Relaxed structures from a DFT study of S on Ir's site at the 1/2⟨110⟩ edge dislocation in Ir (Fm-3m)

They can include metastable forms and reference structures, such as a clean host or a free molecule. Learned potentials proposed many of the starting structures, and made any amorphous part.

The host after the guest has left (Ir744), relaxed in PBEsol with the first 492 atoms held:
744
Lattice="42.242 0 0 0.0701 26.5451 2.3458 0 0 9.383" pbc="T T T"
Ir 19.674 1.133 0.743
Ir 2.668 1.22 0.73
Ir 16.853 1.278 0.72
Ir 5.489 1.352 0.706
Ir 8.315 1.439 0.677
Ir 11.181 1.449 0.669
Ir 14.026 1.4 0.69
Ir 28.224 7.383 0.734
Ir 30.926 7.353 0.733
Ir 33.63 7.372 0.733
Ir 36.332 7.435 0.734
Ir 25.526 7.457 0.736
Ir 39.026 7.532 0.736
Ir 22.84 7.565 0.741
Ir 41.702 7.654 0.747
Ir 42.103 1.085 0.75
Ir 20.177 7.7 0.76
Ir 2.107 7.796 0.775
Ir 17.555 7.863 0.803
Ir 4.707 7.96 0.83
Ir 7.276 8.044 0.896
Ir 9.841 8.022 0.949
Ir 12.414 8.031 0.931
Ir 14.977 8.009 0.867
Ir 6.8 3.602 1.431
Ir 9.733 3.622 1.377
Ir 12.665 3.618 1.392
Ir 21.181 3.238 1.515
Ir 40.616 3.198 1.523
Ir 1.162 3.329 1.503
Ir 18.383 3.382 1.49
Ir 3.962 3.468 1.474
Ir 15.565 3.534 1.456
Ir 26.924 9.634 1.507
Ir 29.598 9.582 1.502
Ir 32.273 9.576 1.502
Ir 34.949 9.616 1.505
Ir 24.257 9.728 1.515
Ir 37.622 9.698 1.511
Ir 40.283 9.813 1.522
Ir 0.686 9.95 1.541
Ir 21.604 9.854 1.529
Ir 18.97 10.005 1.554
Ir 3.313 10.1 1.57
Ir 5.931 10.223 1.606
Ir 13.737 10.248 1.623
Ir 16.351 10.158 1.589
Ir 8.541 10.271 1.633
Ir 11.137 10.272 1.638
Ir 0.492 16.664 1.564
Ir 19.172 16.71 1.567
Ir 3.149 16.787 1.577
Ir 16.514 16.827 1.579
Ir 5.818 16.881 1.584
Ir 8.494 16.936 1.588
Ir 11.169 16.945 1.59
Ir 13.844 16.908 1.586
Ir 8.284 5.759 2.011
Ir 11.192 5.761 1.983
Ir 14.15 5.728 2.069
Ir 17.116 5.632 2.23
Ir 5.264 5.703 2.182
Ir 25.435 5.249 2.306
Ir 36.393 5.227 2.308
Ir 39.138 5.327 2.3
Ir 22.684 5.359 2.296
Ir 41.892 5.447 2.288
Ir 19.923 5.49 2.277
Ir 2.424 5.579 2.26
Ir 25.635 11.898 2.285
Ir 36.253 11.873 2.282
Ir 22.99 12.017 2.301
Ir 38.904 11.98 2.296
Ir 41.544 12.115 2.315
Ir 20.355 12.164 2.323
Ir 1.937 12.261 2.339
Ir 1.424 25.523 2.329
Ir 4.221 25.648 2.309
Ir 18.241 25.573 2.321
Ir 7.017 25.749 2.291
Ir 15.44 25.696 2.301
Ir 9.823 25.798 2.282
Ir 12.638 25.779 2.285
Ir 17.726 12.317 2.352
Ir 4.569 12.395 2.368
Ir 15.094 12.433 2.383
Ir 7.204 12.476 2.398
Ir 9.835 12.503 2.415
Ir 12.462 12.49 2.409
Ir 1.739 18.95 2.353
Ir 17.926 18.993 2.353
Ir 4.428 19.056 2.357
Ir 7.128 19.131 2.358
Ir 15.235 19.091 2.356
Ir 9.832 19.166 2.358
Ir 12.534 19.152 2.358
Ir 6.901 1.404 3.036
Ir 12.611 1.437 3.022
Ir 9.741 1.451 3.015
Ir 40.702 1.019 3.105
Ir 21.08 1.062 3.099
Ir 1.263 1.153 3.086
Ir 18.266 1.205 3.077
Ir 4.078 1.289 3.065
Ir 15.44 1.345 3.052
Ir 26.874 7.415 3.08
Ir 29.575 7.362 3.079
Ir 32.278 7.357 3.079
Ir 34.981 7.399 3.079
Ir 24.181 7.507 3.083
Ir 37.68 7.48 3.08
Ir 21.505 7.63 3.094
Ir 40.367 7.59 3.086
Ir 0.788 7.722 3.104
Ir 18.86 7.777 3.123
Ir 3.413 7.877 3.145
Ir 21.742 14.33 3.109
Ir 40.161 14.284 3.102
Ir 0.554 14.429 3.126
Ir 19.109 14.479 3.132
Ir 3.196 14.561 3.144
Ir 16.465 14.604 3.149
Ir 0.226 21.094 3.146
Ir 19.435 21.139 3.143
Ir 2.979 21.211 3.135
Ir 5.723 21.307 3.128
Ir 13.938 21.339 3.125
Ir 16.682 21.254 3.132
Ir 8.463 21.368 3.123
Ir 11.2 21.38 3.123
Ir 16.264 7.949 3.179
Ir 5.994 8.019 3.209
Ir 13.695 8.034 3.247
Ir 5.849 14.661 3.157
Ir 8.505 14.715 3.168
Ir 11.159 14.723 3.171
Ir 13.813 14.687 3.163
Ir 8.557 8.041 3.273
Ir 11.129 8.018 3.297
Ir 8.262 3.624 3.741
Ir 11.193 3.619 3.722
Ir 19.783 3.308 3.849
Ir 2.56 3.398 3.836
Ir 5.374 3.54 3.803
Ir 16.979 3.456 3.82
Ir 14.134 3.597 3.773
Ir 28.261 9.602 3.85
Ir 30.936 9.573 3.847
Ir 33.611 9.59 3.849
Ir 39.225 3.137 3.877
Ir 22.576 3.172 3.871
Ir 42.009 3.262 3.859
Ir 25.59 9.676 3.856
Ir 36.286 9.652 3.853
Ir 22.928 9.787 3.867
Ir 38.954 9.752 3.861
Ir 20.285 9.927 3.886
Ir 41.608 9.879 3.876
Ir 2.001 10.024 3.9
Ir 17.659 10.085 3.916
Ir 4.623 10.17 3.934
Ir 20.495 16.641 3.904
Ir 41.413 16.594 3.9
Ir 1.818 16.728 3.917
Ir 4.482 16.838 3.927
Ir 17.845 16.773 3.92
Ir 7.156 16.914 3.933
Ir 9.832 16.946 3.935
Ir 12.507 16.933 3.934
Ir 15.18 16.873 3.929
Ir 1.507 23.342 3.911
Ir 18.154 23.39 3.906
Ir 4.286 23.459 3.897
Ir 7.058 23.548 3.886
Ir 15.374 23.501 3.892
Ir 9.83 23.593 3.882
Ir 12.601 23.575 3.884
Ir 15.043 10.213 3.953
Ir 7.238 10.257 3.968
Ir 9.84 10.274 3.984
Ir 12.435 10.265 3.979
Ir 9.744 5.763 4.33
Ir 6.777 5.737 4.43
Ir 12.648 5.752 4.35
Ir 15.676 5.691 4.517
Ir 24.061 5.301 4.647
Ir 37.765 5.274 4.65
Ir 21.305 5.423 4.634
Ir 40.514 5.385 4.641
Ir 1.031 5.513 4.623
Ir 3.833 5.646 4.58
Ir 18.526 5.561 4.604
Ir 37.58 11.921 4.634
Ir 24.311 11.953 4.638
Ir 5.619 25.703 4.646
Ir 14.04 25.745 4.637
Ir 8.418 25.781 4.63
Ir 11.232 25.798 4.628
Ir 26.807 5.205 4.655
Ir 35.022 5.188 4.657
Ir 40.225 12.045 4.651
Ir 21.671 12.089 4.657
Ir 0.62 12.187 4.672
Ir 19.04 12.241 4.683
Ir 3.253 12.332 4.699
Ir 5.886 12.443 4.729
Ir 16.41 12.382 4.713
Ir 13.778 12.468 4.744
Ir 0.401 18.888 4.692
Ir 19.265 18.933 4.693
Ir 3.081 19.006 4.701
Ir 16.582 19.046 4.701
Ir 5.777 19.098 4.703
Ir 13.885 19.127 4.703
Ir 8.48 19.154 4.704
Ir 11.183 19.165 4.704
Ir 19.644 25.504 4.677
Ir 42.266 25.457 4.684
Ir 2.823 25.587 4.665
Ir 16.84 25.638 4.656
Ir 8.52 12.495 4.755
Ir 11.148 12.501 4.761
Ir 19.675 1.132 5.434
Ir 42.103 1.085 5.442
Ir 2.668 1.22 5.422
Ir 16.853 1.279 5.411
Ir 5.489 1.353 5.398
Ir 8.315 1.439 5.369
Ir 11.181 1.449 5.36
Ir 14.027 1.4 5.381
Ir 28.224 7.383 5.425
Ir 30.926 7.353 5.424
Ir 33.63 7.372 5.425
Ir 36.332 7.435 5.425
Ir 25.526 7.457 5.427
Ir 39.026 7.532 5.428
Ir 22.84 7.565 5.433
Ir 41.702 7.653 5.439
Ir 20.177 7.7 5.451
Ir 2.107 7.796 5.467
Ir 17.555 7.863 5.494
Ir 4.706 7.96 5.521
Ir 20.427 14.406 5.467
Ir 41.478 14.357 5.46
Ir 1.874 14.498 5.481
Ir 17.789 14.546 5.487
Ir 4.521 14.617 5.497
Ir 7.177 14.694 5.509
Ir 9.832 14.725 5.517
Ir 12.485 14.711 5.514
Ir 15.139 14.652 5.502
Ir 1.604 21.155 5.486
Ir 18.057 21.2 5.483
Ir 4.352 21.263 5.477
Ir 7.094 21.343 5.471
Ir 15.309 21.3 5.474
Ir 9.832 21.38 5.468
Ir 12.568 21.366 5.469
Ir 7.276 8.044 5.588
Ir 9.841 8.022 5.641
Ir 12.414 8.031 5.622
Ir 14.977 8.009 5.559
Ir 15.564 3.534 6.148
Ir 6.8 3.602 6.122
Ir 9.733 3.622 6.068
Ir 12.665 3.618 6.084
Ir 21.181 3.238 6.207
Ir 40.616 3.198 6.214
Ir 1.162 3.329 6.194
Ir 18.384 3.381 6.181
Ir 3.962 3.468 6.166
Ir 26.924 9.634 6.198
Ir 29.598 9.582 6.194
Ir 32.273 9.576 6.193
Ir 34.949 9.616 6.197
Ir 24.257 9.728 6.206
Ir 37.622 9.698 6.203
Ir 40.283 9.813 6.213
Ir 0.686 9.95 6.232
Ir 21.604 9.854 6.221
Ir 18.97 10.005 6.245
Ir 2.897 23.403 6.249
Ir 16.763 23.449 6.244
Ir 5.673 23.508 6.236
Ir 13.988 23.544 6.232
Ir 8.444 23.577 6.229
Ir 11.215 23.592 6.228
Ir 3.313 10.1 6.262
Ir 5.931 10.223 6.298
Ir 13.737 10.248 6.314
Ir 16.351 10.158 6.28
Ir 8.541 10.271 6.324
Ir 11.137 10.272 6.33
Ir 0.492 16.664 6.256
Ir 19.172 16.71 6.259
Ir 3.149 16.787 6.269
Ir 16.514 16.827 6.271
Ir 5.818 16.881 6.276
Ir 8.494 16.936 6.28
Ir 11.169 16.945 6.281
Ir 13.844 16.908 6.277
Ir 0.115 23.28 6.266
Ir 19.548 23.326 6.261
Ir 8.284 5.759 6.702
Ir 11.192 5.761 6.675
Ir 14.15 5.728 6.76
Ir 17.116 5.632 6.922
Ir 5.264 5.703 6.873
Ir 25.435 5.249 6.998
Ir 36.393 5.227 7
Ir 39.138 5.327 6.992
Ir 22.684 5.359 6.987
Ir 41.892 5.447 6.98
Ir 19.923 5.49 6.968
Ir 2.424 5.579 6.952
Ir 25.635 11.898 6.976
Ir 36.253 11.873 6.973
Ir 22.99 12.017 6.993
Ir 38.904 11.98 6.988
Ir 41.544 12.115 7.006
Ir 20.355 12.164 7.015
Ir 1.936 12.261 7.031
Ir 17.726 12.317 7.043
Ir 1.739 18.95 7.044
Ir 17.926 18.993 7.044
Ir 4.428 19.056 7.048
Ir 7.128 19.131 7.049
Ir 15.235 19.091 7.048
Ir 9.832 19.166 7.05
Ir 12.534 19.152 7.049
Ir 1.424 25.523 7.02
Ir 4.221 25.648 7.001
Ir 18.241 25.573 7.013
Ir 7.017 25.749 6.983
Ir 15.441 25.696 6.992
Ir 9.823 25.798 6.973
Ir 12.638 25.779 6.977
Ir 4.569 12.395 7.059
Ir 15.094 12.433 7.075
Ir 7.204 12.476 7.089
Ir 9.835 12.503 7.106
Ir 12.462 12.49 7.101
Ir 15.44 1.345 7.743
Ir 6.901 1.405 7.728
Ir 12.611 1.437 7.714
Ir 9.741 1.451 7.706
Ir 40.702 1.019 7.797
Ir 21.08 1.062 7.791
Ir 1.264 1.153 7.778
Ir 18.266 1.205 7.769
Ir 4.078 1.289 7.756
Ir 26.874 7.415 7.772
Ir 29.575 7.362 7.77
Ir 32.278 7.357 7.77
Ir 34.981 7.399 7.771
Ir 24.181 7.507 7.775
Ir 37.68 7.48 7.772
Ir 21.505 7.63 7.786
Ir 40.367 7.59 7.777
Ir 0.788 7.722 7.796
Ir 18.86 7.777 7.815
Ir 3.413 7.877 7.837
Ir 21.742 14.33 7.801
Ir 40.161 14.284 7.794
Ir 0.554 14.429 7.817
Ir 19.109 14.479 7.824
Ir 3.196 14.561 7.835
Ir 16.465 14.604 7.841
Ir 5.849 14.661 7.849
Ir 0.226 21.094 7.838
Ir 19.435 21.139 7.835
Ir 2.979 21.211 7.827
Ir 5.723 21.307 7.819
Ir 13.938 21.339 7.817
Ir 16.682 21.254 7.824
Ir 8.463 21.368 7.815
Ir 11.2 21.38 7.814
Ir 16.264 7.949 7.87
Ir 5.994 8.019 7.9
Ir 13.695 8.034 7.938
Ir 8.505 14.715 7.86
Ir 11.159 14.723 7.863
Ir 13.813 14.687 7.855
Ir 8.558 8.041 7.964
Ir 11.129 8.018 7.988
Ir 8.262 3.625 8.433
Ir 11.194 3.619 8.413
Ir 19.783 3.308 8.541
Ir 2.56 3.398 8.527
Ir 5.374 3.54 8.494
Ir 16.979 3.456 8.511
Ir 14.134 3.597 8.465
Ir 28.261 9.602 8.542
Ir 30.935 9.573 8.539
Ir 33.611 9.59 8.54
Ir 25.59 9.676 8.547
Ir 36.286 9.652 8.545
Ir 39.225 3.137 8.568
Ir 22.576 3.172 8.562
Ir 42.009 3.262 8.551
Ir 22.928 9.787 8.558
Ir 38.954 9.752 8.553
Ir 20.285 9.927 8.577
Ir 41.608 9.879 8.567
Ir 2.001 10.024 8.591
Ir 17.659 10.085 8.608
Ir 4.623 10.17 8.625
Ir 15.043 10.213 8.644
Ir 20.495 16.641 8.596
Ir 41.413 16.594 8.592
Ir 1.818 16.728 8.609
Ir 4.482 16.838 8.619
Ir 17.845 16.773 8.612
Ir 7.156 16.914 8.624
Ir 9.832 16.946 8.627
Ir 12.507 16.933 8.625
Ir 15.18 16.873 8.62
Ir 1.507 23.342 8.603
Ir 18.154 23.39 8.598
Ir 4.286 23.459 8.588
Ir 7.058 23.548 8.577
Ir 15.374 23.501 8.583
Ir 9.83 23.593 8.574
Ir 12.601 23.575 8.575
Ir 7.238 10.257 8.659
Ir 9.84 10.274 8.675
Ir 12.435 10.265 8.671
Ir 9.744 5.764 9.022
Ir 12.648 5.752 9.041
Ir 6.776 5.737 9.122
Ir 15.676 5.691 9.209
Ir 26.807 5.205 9.347
Ir 35.022 5.188 9.348
Ir 24.061 5.301 9.339
Ir 37.765 5.274 9.342
Ir 21.305 5.423 9.326
Ir 40.515 5.385 9.332
Ir 1.031 5.513 9.315
Ir 3.833 5.646 9.271
Ir 18.526 5.561 9.295
Ir 37.58 11.921 9.326
Ir 24.311 11.953 9.33
Ir 40.225 12.045 9.342
Ir 21.671 12.089 9.349
Ir 16.84 25.638 9.348
Ir 5.619 25.703 9.337
Ir 14.04 25.745 9.329
Ir 8.418 25.781 9.322
Ir 11.232 25.798 9.319
Ir 0.62 12.187 9.363
Ir 19.04 12.241 9.374
Ir 3.253 12.332 9.39
Ir 5.886 12.443 9.421
Ir 16.41 12.382 9.404
Ir 8.52 12.495 9.446
Ir 13.777 12.468 9.436
Ir 0.401 18.888 9.384
Ir 19.265 18.933 9.385
Ir 3.081 19.006 9.393
Ir 16.582 19.046 9.392
Ir 5.777 19.098 9.395
Ir 13.885 19.127 9.395
Ir 8.48 19.154 9.395
Ir 11.183 19.165 9.395
Ir 19.644 25.504 9.369
Ir 42.266 25.457 9.375
Ir 2.823 25.587 9.356
Ir 11.148 12.501 9.452
Ir 20.427 14.406 10.159
Ir 41.478 14.357 10.152
Ir 1.874 14.498 10.172
Ir 17.789 14.546 10.179
Ir 4.521 14.617 10.188
Ir 7.177 14.694 10.201
Ir 9.832 14.725 10.209
Ir 12.485 14.711 10.206
Ir 15.139 14.652 10.194
Ir 1.604 21.155 10.178
Ir 18.057 21.2 10.175
Ir 4.352 21.263 10.168
Ir 7.094 21.343 10.162
Ir 15.309 21.3 10.166
Ir 9.832 21.38 10.16
Ir 12.568 21.366 10.161
Ir 2.897 23.403 10.941
Ir 16.763 23.449 10.936
Ir 5.673 23.508 10.928
Ir 13.988 23.544 10.924
Ir 8.444 23.577 10.92
Ir 11.215 23.592 10.92
Ir 0.115 23.28 10.957
Ir 19.548 23.326 10.952
Ir 30.899 0.629 0.759
Ir 28.103 0.721 0.759
Ir 33.694 0.707 0.761
Ir 25.274 0.876 0.763
Ir 36.519 0.851 0.766
Ir 22.474 1.004 0.757
Ir 39.313 0.968 0.762
Ir 29.53 2.899 1.529
Ir 32.282 2.893 1.53
Ir 26.76 2.99 1.528
Ir 35.05 2.973 1.53
Ir 23.968 3.116 1.526
Ir 37.837 3.088 1.531
Ir 29.674 16.209 1.5
Ir 32.231 16.2 1.499
Ir 27.061 16.288 1.509
Ir 34.844 16.266 1.506
Ir 24.445 16.425 1.535
Ir 37.461 16.39 1.531
Ir 40.088 16.528 1.55
Ir 21.82 16.572 1.554
Ir 30.957 18.957 2.177
Ir 30.916 5.12 2.308
Ir 33.646 5.146 2.306
Ir 28.185 5.157 2.305
Ir 28.284 11.81 2.282
Ir 30.942 11.787 2.273
Ir 33.601 11.797 2.281
Ir 28.459 18.42 2.262
Ir 33.452 18.407 2.259
Ir 25.883 18.584 2.292
Ir 36.029 18.554 2.288
Ir 23.26 18.726 2.33
Ir 38.651 18.686 2.327
Ir 41.303 18.821 2.344
Ir 20.605 18.866 2.345
Ir 29.552 24.96 2.329
Ir 32.372 24.952 2.33
Ir 23.828 25.314 2.345
Ir 38.091 25.28 2.349
Ir 21.033 25.443 2.337
Ir 40.879 25.399 2.343
Ir 26.638 25.178 2.352
Ir 35.285 25.157 2.355
Ir 29.501 0.662 3.103
Ir 32.296 0.655 3.103
Ir 26.683 0.802 3.108
Ir 35.112 0.782 3.111
Ir 23.876 0.94 3.106
Ir 37.914 0.909 3.11
Ir 29.63 13.995 3.053
Ir 32.265 13.988 3.051
Ir 34.895 14.047 3.067
Ir 27.002 14.068 3.07
Ir 24.373 14.192 3.093
Ir 37.526 14.158 3.088
Ir 22.155 21.01 3.146
Ir 39.75 20.969 3.148
Ir 27.625 20.739 3.196
Ir 34.277 20.722 3.203
Ir 37.029 20.847 3.168
Ir 24.877 20.878 3.166
Ir 28.365 16.244 3.842
Ir 30.952 16.185 3.839
Ir 33.54 16.23 3.84
Ir 30.952 20.869 3.8
Ir 28.148 2.937 3.874
Ir 30.906 2.882 3.878
Ir 33.663 2.925 3.875
Ir 36.445 3.032 3.878
Ir 25.363 3.055 3.874
Ir 36.15 16.328 3.866
Ir 25.755 16.357 3.87
Ir 23.134 16.499 3.89
Ir 38.773 16.458 3.886
Ir 29.221 22.804 3.933
Ir 32.693 22.794 3.936
Ir 26.46 22.999 3.943
Ir 35.454 22.976 3.946
Ir 23.687 23.137 3.928
Ir 38.225 23.102 3.931
Ir 40.99 23.22 3.921
Ir 20.918 23.264 3.917
Ir 29.612 11.783 4.623
Ir 32.272 11.777 4.622
Ir 34.925 11.84 4.631
Ir 26.962 11.86 4.633
Ir 29.71 18.406 4.569
Ir 32.204 18.401 4.569
Ir 27.158 18.502 4.62
Ir 34.756 18.477 4.616
Ir 29.55 5.131 4.653
Ir 32.281 5.125 4.653
Ir 37.347 18.618 4.66
Ir 24.565 18.653 4.664
Ir 21.934 18.797 4.684
Ir 39.976 18.754 4.681
Ir 30.963 24.882 4.673
Ir 28.072 25.085 4.693
Ir 33.851 25.07 4.695
Ir 25.23 25.248 4.694
Ir 36.691 25.22 4.698
Ir 39.485 25.339 4.691
Ir 22.431 25.378 4.687
Ir 22.474 1.004 5.449
Ir 28.322 14.032 5.409
Ir 30.947 13.979 5.392
Ir 33.574 14.018 5.406
Ir 25.687 14.125 5.428
Ir 36.211 14.097 5.424
Ir 38.842 14.221 5.441
Ir 23.059 14.26 5.447
Ir 30.898 0.629 5.451
Ir 28.103 0.72 5.451
Ir 33.694 0.707 5.453
Ir 25.274 0.876 5.454
Ir 36.519 0.851 5.458
Ir 39.313 0.968 5.454
Ir 26.274 20.816 5.533
Ir 35.629 20.791 5.537
Ir 23.517 20.944 5.495
Ir 38.388 20.907 5.497
Ir 41.122 21.029 5.491
Ir 20.783 21.074 5.489
Ir 29.087 20.691 5.637
Ir 32.808 20.689 5.648
Ir 29.53 2.899 6.221
Ir 32.282 2.893 6.221
Ir 26.76 2.991 6.219
Ir 35.05 2.973 6.222
Ir 23.969 3.116 6.218
Ir 37.837 3.088 6.223
Ir 29.674 16.209 6.192
Ir 32.231 16.199 6.19
Ir 27.061 16.288 6.201
Ir 34.844 16.266 6.198
Ir 24.445 16.425 6.227
Ir 37.461 16.39 6.223
Ir 40.088 16.528 6.241
Ir 21.819 16.572 6.245
Ir 30.939 22.617 6.296
Ir 27.843 22.916 6.3
Ir 34.075 22.899 6.303
Ir 36.844 23.04 6.281
Ir 25.07 23.069 6.278
Ir 22.307 23.201 6.268
Ir 39.603 23.161 6.272
Ir 30.957 18.961 6.869
Ir 30.916 5.12 7
Ir 33.646 5.146 6.998
Ir 28.184 5.157 6.997
Ir 28.284 11.81 6.974
Ir 30.942 11.786 6.965
Ir 33.601 11.797 6.972
Ir 28.459 18.42 6.954
Ir 33.451 18.406 6.95
Ir 25.883 18.584 6.983
Ir 36.029 18.554 6.979
Ir 23.26 18.726 7.022
Ir 38.65 18.686 7.018
Ir 41.303 18.821 7.035
Ir 20.605 18.866 7.037
Ir 29.551 24.961 7.021
Ir 32.372 24.951 7.021
Ir 26.638 25.178 7.044
Ir 35.285 25.157 7.047
Ir 23.828 25.314 7.037
Ir 38.091 25.281 7.041
Ir 21.033 25.443 7.029
Ir 40.879 25.399 7.034
Ir 29.63 13.995 7.744
Ir 32.265 13.988 7.743
Ir 29.501 0.661 7.794
Ir 32.296 0.655 7.795
Ir 26.683 0.802 7.8
Ir 35.112 0.782 7.803
Ir 23.877 0.94 7.797
Ir 37.914 0.909 7.802
Ir 34.895 14.047 7.758
Ir 27.002 14.068 7.762
Ir 24.373 14.192 7.784
Ir 37.526 14.158 7.779
Ir 22.155 21.01 7.837
Ir 39.75 20.968 7.839
Ir 27.626 20.738 7.888
Ir 34.277 20.722 7.894
Ir 37.028 20.847 7.86
Ir 24.877 20.878 7.857
Ir 28.365 16.244 8.534
Ir 30.952 16.185 8.531
Ir 33.54 16.23 8.531
Ir 30.952 20.872 8.495
Ir 28.148 2.937 8.565
Ir 30.906 2.882 8.569
Ir 33.663 2.925 8.567
Ir 36.445 3.032 8.569
Ir 25.363 3.055 8.566
Ir 36.15 16.328 8.557
Ir 25.755 16.357 8.562
Ir 23.134 16.498 8.582
Ir 38.773 16.458 8.577
Ir 29.22 22.804 8.624
Ir 32.694 22.795 8.628
Ir 26.46 22.999 8.634
Ir 35.454 22.976 8.637
Ir 23.687 23.137 8.62
Ir 38.225 23.102 8.623
Ir 40.989 23.22 8.613
Ir 20.918 23.264 8.609
Ir 29.55 5.131 9.344
Ir 32.281 5.126 9.345
Ir 29.612 11.783 9.314
Ir 32.272 11.777 9.314
Ir 34.925 11.84 9.322
Ir 26.962 11.86 9.324
Ir 29.71 18.407 9.26
Ir 32.204 18.4 9.259
Ir 27.158 18.501 9.311
Ir 34.756 18.477 9.307
Ir 37.347 18.617 9.352
Ir 24.565 18.653 9.356
Ir 21.934 18.797 9.375
Ir 39.976 18.754 9.373
Ir 30.963 24.882 9.365
Ir 28.072 25.086 9.385
Ir 33.852 25.071 9.387
Ir 25.23 25.248 9.386
Ir 36.691 25.22 9.389
Ir 39.485 25.34 9.383
Ir 22.431 25.378 9.379
Ir 28.322 14.033 10.101
Ir 30.947 13.979 10.083
Ir 33.574 14.018 10.098
Ir 25.687 14.125 10.12
Ir 36.211 14.097 10.115
Ir 38.842 14.221 10.133
Ir 23.059 14.26 10.138
Ir 26.274 20.816 10.224
Ir 35.629 20.791 10.229
Ir 23.517 20.944 10.186
Ir 38.388 20.907 10.189
Ir 41.122 21.029 10.183
Ir 20.783 21.074 10.181
Ir 29.089 20.693 10.331
Ir 32.812 20.686 10.337
Ir 30.951 22.615 10.985
Ir 27.841 22.916 10.991
Ir 34.074 22.9 10.995
Ir 36.844 23.04 10.972
Ir 25.07 23.069 10.969
Ir 22.307 23.201 10.96
Ir 39.603 23.161 10.963
